Relaxed structures from a DFT study of Mg at the coincidence interface of Cu(111) with β-Si3N4(0001)

They can include metastable forms and reference structures, such as a clean host or a free molecule. Learned potentials proposed many of the starting structures, and made any amorphous part.

A slab (Cu60MgN32Si24), relaxed in r2SCAN with the first 23 atoms held:
117
Lattice="7.5849 0 0 -3.7924 6.5687 0 0 0 37.65" pbc="T T F"
N 2.398 0.211 15.464
N 6.218 1.977 15.464
Si 0.215 2.674 15.516
N 0.006 4.386 15.549
N 2.779 4.402 15.464
Si -1.581 5.061 15.516
Si 1.384 5.423 15.516
Si 2.376 1.151 16.909
Si 5.415 1.488 16.909
N 1.024 2.183 16.947
N 3.798 2.197 16.91
Si 3.604 3.951 16.909
N -2.411 4.607 16.947
N 1.406 6.37 16.947
Cu 0.073 2.856 18.585
Cu -1.353 5.094 18.585
Cu 1.298 5.21 18.585
Cu 3.698 0.677 18.944
Cu 5.165 2.87 18.944
Cu 2.532 3.043 18.944
Cu 1.276 0.68 18.962
Cu 6.373 0.77 18.962
Cu 3.747 5.14 18.962
Mg 4.261 1.257 5.961
N -0.018 4.421 6.471
Si 1.576 5.518 6.525
N 2.444 0.335 6.693
N 2.801 4.383 6.659
N 6.124 2.023 6.77
Si -1.393 5.285 6.948
Si -0.063 2.821 7.001
N 3.819 2.205 8.062
Si 3.582 3.967 8.057
Si 2.375 1.226 8.16
N 0.979 2.254 8.223
N -2.376 4.667 8.19
N 1.426 6.364 8.195
Si 5.423 1.494 8.256
N 2.356 0.279 9.64
N -0.002 4.422 9.62
N 2.823 4.392 9.614
Si 1.43 5.421 9.621
N 6.219 1.984 9.707
Si 0.199 2.712 9.722
Si -1.588 5.122 9.683
Si 2.417 1.188 11.115
Si 5.383 1.502 11.139
N 1.023 2.214 11.141
N 3.808 2.202 11.094
Si 3.601 3.92 11.082
N -2.407 4.638 11.116
N 1.422 6.35 11.107
N 2.389 0.234 12.561
N 6.215 1.963 12.581
Si 0.204 2.682 12.6
N 0.002 4.393 12.576
N 2.798 4.4 12.552
Si -1.581 5.08 12.582
Si 1.396 5.415 12.57
Si 2.412 1.171 14.024
Si 5.382 1.503 14.029
N 1.015 2.189 14.039
N 3.8 2.198 14.036
Si 3.601 3.916 14.014
N -2.404 4.622 14.03
N 1.41 6.353 14.028
Cu 0.005 4.387 20.653
Cu -1.215 2.215 20.941
Cu 1.266 2.21 20.926
Cu -2.511 4.383 20.926
Cu 2.494 4.415 20.94
Cu -1.266 6.528 20.94
Cu 1.258 6.567 20.927
Cu 0.004 0.008 20.981
Cu 3.797 2.197 20.958
Cu 0.002 1.477 23.006
Cu 2.522 1.46 22.987
Cu 5.067 1.471 22.989
Cu -1.251 3.67 22.96
Cu 1.245 3.669 22.956
Cu 3.783 3.669 22.988
Cu -2.527 5.843 23.007
Cu -0.002 5.831 22.959
Cu 2.52 5.85 23.005
Cu 3.792 0.737 25.037
Cu -0.002 2.936 25.05
Cu 2.516 2.93 25.035
Cu 5.053 2.938 25.037
Cu 1.253 5.12 25.049
Cu 1.254 0.742 25.062
Cu 6.319 0.737 25.062
Cu -1.266 5.116 25.051
Cu 3.79 5.125 25.061
Cu 2.519 0.011 27.103
Cu 5.047 0.011 27.11
Cu 7.575 0.013 27.141
Cu -1.272 2.205 27.1
Cu 1.253 2.206 27.111
Cu 3.782 2.202 27.096
Cu -2.535 4.394 27.112
Cu -0.01 4.392 27.124
Cu 2.517 4.394 27.1
Cu 2.497 1.465 29.137
Cu 5.06 1.466 29.137
Cu 3.777 3.684 29.137
Cu -0.016 1.512 29.185
Cu -1.263 3.674 29.186
Cu 1.235 3.676 29.188
Cu -2.512 5.839 29.184
Cu -0.015 5.836 29.186
Cu 2.483 5.834 29.187
Cu 1.248 0.745 31.134
Cu 6.308 0.742 31.136
Cu 3.779 0.786 31.123
Cu 2.553 2.912 31.124
Cu 5.005 2.912 31.123
Cu 3.781 5.126 31.135

A slab (Cu60MgN32Si24), relaxed in r2SCAN with the first 23 atoms held:
117
Lattice="7.5849 0 0 -3.7924 6.5687 0 0 0 37.65" pbc="T T F"
N 2.398 0.211 15.464
N 6.218 1.977 15.464
Si 0.215 2.674 15.516
N 0.006 4.386 15.549
N 2.779 4.402 15.464
Si -1.581 5.061 15.516
Si 1.384 5.423 15.516
Si 2.376 1.151 16.909
Si 5.415 1.488 16.909
N 1.024 2.183 16.947
N 3.798 2.197 16.91
Si 3.604 3.951 16.909
N -2.411 4.607 16.947
N 1.406 6.37 16.947
Cu 0.073 2.856 18.585
Cu -1.353 5.094 18.585
Cu 1.298 5.21 18.585
Cu 3.698 0.677 18.944
Cu 5.165 2.87 18.944
Cu 2.532 3.043 18.944
Cu 1.276 0.68 18.962
Cu 6.373 0.77 18.962
Cu 3.747 5.14 18.962
Mg 3.774 6.488 6.326
N -0.04 4.344 6.502
Si -1.766 5.076 6.492
N 2.001 0.221 6.753
N 6.395 1.613 6.751
N 2.813 4.696 6.806
Si -0.041 2.748 7.035
Si 1.289 5.139 7.142
N 3.769 2.203 8.01
Si 2.365 1.159 8.1
Si 5.34 1.485 8.132
Si 3.623 3.935 8.127
N 1.059 2.35 8.249
N -2.329 4.48 8.173
N 1.166 6.362 8.289
N 2.319 0.249 9.617
N 6.206 1.906 9.623
N 2.815 4.446 9.638
Si -1.608 5.085 9.616
Si 0.18 2.674 9.726
N -0.009 4.387 9.657
Si 1.376 5.411 9.751
Si 2.4 1.162 11.09
Si 5.369 1.52 11.108
N 1.003 2.187 11.14
N 3.785 2.202 11.06
Si 3.604 3.924 11.098
N -2.397 4.617 11.101
N 1.394 6.369 11.159
N 2.388 0.227 12.552
N 6.201 1.972 12.56
Si 0.199 2.675 12.6
N 0.005 4.388 12.58
N 2.797 4.405 12.559
Si -1.582 5.073 12.569
Si 1.391 5.413 12.608
Si 2.408 1.165 14.018
Si 5.38 1.513 14.024
N 1.008 2.181 14.034
N 3.795 2.197 14.024
Si 3.604 3.916 14.021
N -2.401 4.619 14.024
N 1.411 6.361 14.04
Cu 0.005 4.387 20.652
Cu -1.215 2.215 20.941
Cu 1.266 2.21 20.925
Cu -2.512 4.383 20.926
Cu 2.494 4.415 20.941
Cu -1.266 6.528 20.941
Cu 1.258 6.567 20.927
Cu 0.004 0.008 20.981
Cu 3.797 2.197 20.958
Cu 0.002 1.477 23.006
Cu 2.522 1.46 22.987
Cu 5.067 1.471 22.989
Cu -1.251 3.67 22.96
Cu 1.244 3.669 22.956
Cu 3.783 3.669 22.988
Cu -2.528 5.843 23.007
Cu -0.002 5.831 22.959
Cu 2.52 5.85 23.005
Cu 3.791 0.737 25.037
Cu -0.003 2.937 25.05
Cu 2.515 2.931 25.035
Cu 5.053 2.938 25.036
Cu 1.253 5.121 25.049
Cu 1.254 0.742 25.061
Cu 6.319 0.737 25.062
Cu -1.266 5.117 25.051
Cu 3.79 5.125 25.061
Cu 2.519 0.012 27.103
Cu 5.047 0.011 27.11
Cu 7.574 0.013 27.141
Cu -1.272 2.205 27.1
Cu 1.252 2.206 27.111
Cu 3.782 2.203 27.096
Cu -2.535 4.395 27.112
Cu -0.011 4.392 27.124
Cu 2.516 4.394 27.1
Cu 2.497 1.465 29.137
Cu 5.059 1.467 29.137
Cu 3.776 3.685 29.136
Cu -0.016 1.512 29.184
Cu -1.263 3.674 29.186
Cu 1.234 3.676 29.188
Cu -2.512 5.839 29.184
Cu -0.016 5.836 29.186
Cu 2.482 5.835 29.186
Cu 1.247 0.745 31.133
Cu 6.308 0.742 31.135
Cu 3.779 0.787 31.122
Cu 2.553 2.912 31.123
Cu 5.004 2.912 31.122
Cu 3.781 5.127 31.134

A slab (Cu59MgN32Si24), relaxed in r2SCAN with the first 23 atoms held:
116
Lattice="7.5849 0 0 -3.7924 6.5687 0 0 0 37.65" pbc="T T F"
N 2.398 0.211 15.464
N 6.218 1.977 15.464
Si 0.215 2.674 15.516
N 0.006 4.386 15.549
N 2.779 4.402 15.464
Si -1.581 5.061 15.516
Si 1.384 5.423 15.516
Si 2.376 1.151 16.909
Si 5.415 1.488 16.909
N 1.024 2.183 16.947
N 3.798 2.197 16.91
Si 3.604 3.951 16.909
N -2.411 4.607 16.947
N 1.406 6.37 16.947
Cu 0.073 2.856 18.585
Cu -1.353 5.094 18.585
Cu 1.298 5.21 18.585
Cu 3.698 0.677 18.944
Cu 5.165 2.87 18.944
Cu 2.532 3.043 18.944
Cu 1.276 0.68 18.962
Cu 6.373 0.77 18.962
Cu 3.747 5.14 18.962
Mg 2.753 2.266 5.962
Si 0.201 2.461 6.526
N 0.048 4.39 6.471
N 6.191 1.968 6.659
N 2.863 4.3 6.693
N 2.486 0.27 6.771
Si 1.484 5.149 6.947
Si -1.314 5.229 7.002
Si 5.44 1.499 8.057
N 3.796 2.175 8.062
N 1.008 2.167 8.196
Si 3.669 3.914 8.16
N -2.327 4.61 8.223
N 1.44 6.309 8.189
Si 2.377 1.141 8.257
N 6.187 1.943 9.614
Si 0.19 2.636 9.621
N 0.041 4.376 9.62
N 2.859 4.404 9.64
N 2.404 0.207 9.708
Si -1.54 5.057 9.722
Si 1.44 5.398 9.683
Si 2.404 1.172 11.139
Si 5.389 1.506 11.083
N 0.999 2.178 11.107
N 3.798 2.186 11.095
Si 3.616 3.897 11.115
N -2.384 4.592 11.142
N 1.431 6.349 11.116
N 2.387 0.221 12.581
N 6.207 1.961 12.552
Si 0.202 2.668 12.57
N 0.014 4.386 12.576
N 2.803 4.399 12.561
Si -1.569 5.067 12.6
Si 1.4 5.414 12.583
Si 2.406 1.172 14.029
Si 5.386 1.508 14.015
N 1.007 2.187 14.028
N 3.799 2.195 14.036
Si 3.604 3.91 14.024
N -2.401 4.611 14.039
N 1.416 6.355 14.03
Cu 0.004 4.389 20.653
Cu 5.05 0.001 20.928
Cu -1.216 2.216 20.942
Cu 1.265 2.213 20.926
Cu -2.511 4.384 20.927
Cu 2.492 4.417 20.941
Cu -1.267 6.529 20.942
Cu 0.004 0.009 20.982
Cu 3.798 2.198 20.956
Cu 0.002 1.481 23.007
Cu 2.522 1.464 22.984
Cu 5.066 1.475 22.99
Cu -1.25 3.672 22.96
Cu 1.243 3.673 22.96
Cu 3.783 3.672 22.984
Cu -2.527 5.846 23.01
Cu -0.001 5.834 22.96
Cu 2.519 5.853 23.006
Cu 3.79 0.741 25.035
Cu 2.516 2.935 25.034
Cu 5.053 2.943 25.034
Cu 1.256 0.748 25.06
Cu 6.317 0.743 25.06
Cu -0.003 2.942 25.058
Cu -1.263 5.119 25.052
Cu 1.252 5.125 25.058
Cu 3.789 5.126 25.061
Cu -0.01 0.019 27.124
Cu 2.522 0.019 27.102
Cu 5.045 0.021 27.112
Cu 1.256 2.213 27.115
Cu 3.78 2.21 27.091
Cu 6.307 2.21 27.102
Cu -2.536 4.397 27.112
Cu -0.013 4.399 27.14
Cu 2.517 4.396 27.106
Cu 5.045 1.482 29.137
Cu -0.012 1.518 29.167
Cu 2.502 1.502 29.155
Cu -1.266 3.679 29.197
Cu 1.248 3.673 29.191
Cu 3.753 3.675 29.157
Cu -2.503 5.844 29.156
Cu -0.013 5.845 29.192
Cu 2.488 5.84 29.17
Cu 1.253 0.71 31.091
Cu 3.762 0.812 31.095
Cu 6.299 0.757 31.117
Cu 4.974 2.921 31.096
Cu 3.836 5.159 31.092

A slab (Cu59MgN32Si24), relaxed in r2SCAN with the first 23 atoms held:
116
Lattice="7.5849 0 0 -3.7924 6.5687 0 0 0 37.65" pbc="T T F"
N 2.398 0.211 15.464
N 6.218 1.977 15.464
Si 0.215 2.674 15.516
N 0.006 4.386 15.549
N 2.779 4.402 15.464
Si -1.581 5.061 15.516
Si 1.384 5.423 15.516
Si 2.376 1.151 16.909
Si 5.415 1.488 16.909
N 1.024 2.183 16.947
N 3.798 2.197 16.91
Si 3.604 3.951 16.909
N -2.411 4.607 16.947
N 1.406 6.37 16.947
Cu 0.073 2.856 18.585
Cu -1.353 5.094 18.585
Cu 1.298 5.21 18.585
Cu 3.698 0.677 18.944
Cu 5.165 2.87 18.944
Cu 2.532 3.043 18.944
Cu 1.276 0.68 18.962
Cu 6.373 0.77 18.962
Cu 3.747 5.14 18.962
N 0.006 4.386 6.496
N 2.367 0.26 6.712
N 6.191 1.925 6.712
N 2.837 4.404 6.712
Si -0.025 2.71 6.966
Si 1.473 5.197 6.966
Si -1.43 5.251 6.966
Si 2.404 1.184 8.116
Si 5.373 1.495 8.116
Si 3.619 3.911 8.116
N 3.798 2.196 8.157
N 1.031 2.269 8.218
N -2.34 4.557 8.218
N 1.327 6.332 8.218
N 2.35 0.248 9.64
N 6.21 1.916 9.64
N 0.006 4.386 9.644
N 2.835 4.425 9.64
Si 0.184 2.659 9.695
Si -1.579 5.095 9.695
Si 1.413 5.404 9.695
Si 2.412 1.17 11.1
Si 5.38 1.509 11.1
N 1.013 2.193 11.131
N 3.798 2.196 11.111
Si 3.603 3.91 11.1
N -2.397 4.611 11.131
N 1.402 6.355 11.131
N 2.387 0.226 12.563
N 6.211 1.96 12.563
Si 0.203 2.672 12.588
N 0.006 4.386 12.589
N 2.797 4.404 12.563
Si -1.577 5.072 12.588
Si 1.392 5.414 12.588
Si 2.409 1.169 14.017
Si 5.383 1.508 14.017
N 1.01 2.185 14.037
N 3.798 2.196 14.043
Si 3.603 3.913 14.017
N -2.403 4.617 14.037
N 1.41 6.357 14.037
Cu 0.006 4.385 20.654
Cu -1.214 2.213 20.939
Cu 1.268 2.207 20.926
Cu -2.511 4.381 20.926
Cu 2.496 4.414 20.939
Cu -1.265 6.527 20.938
Cu 1.26 6.566 20.926
Cu 0.005 0.007 20.98
Cu 3.798 2.196 20.96
Cu 0.002 1.475 23.006
Cu 2.523 1.457 22.99
Cu 5.069 1.468 22.99
Cu -1.25 3.666 22.958
Cu 1.248 3.666 22.955
Cu 3.784 3.667 22.99
Cu -2.527 5.842 23.001
Cu 0 5.83 22.957
Cu 2.521 5.848 23.005
Cu 3.795 0.734 25.04
Cu -0.002 2.932 25.048
Cu 2.52 2.926 25.038
Cu 5.055 2.932 25.04
Cu -1.267 5.115 25.037
Cu 1.255 5.118 25.047
Cu 1.254 0.736 25.06
Cu 6.32 0.734 25.069
Cu 3.793 5.125 25.059
Cu 2.526 0.01 27.094
Cu 5.052 0.003 27.125
Cu 7.572 0.011 27.148
Cu -1.265 2.2 27.113
Cu 1.257 2.191 27.104
Cu 3.789 2.195 27.112
Cu -0.022 4.396 27.103
Cu 2.528 4.394 27.093
Cu 5.052 4.384 27.103
Cu 1.226 3.678 29.105
Cu -2.5 5.829 29.137
Cu 0.001 1.509 29.217
Cu 2.504 1.473 29.158
Cu 5.071 1.457 29.162
Cu -1.266 3.669 29.196
Cu 3.77 3.669 29.157
Cu -0.016 5.836 29.198
Cu 2.491 5.817 29.218
Cu 1.294 0.643 31.136
Cu 3.785 0.791 31.147
Cu 5.003 2.9 31.145
Cu 3.886 5.133 31.137
Cu 6.334 0.723 31.172
Mg 2.316 3.046 31.421
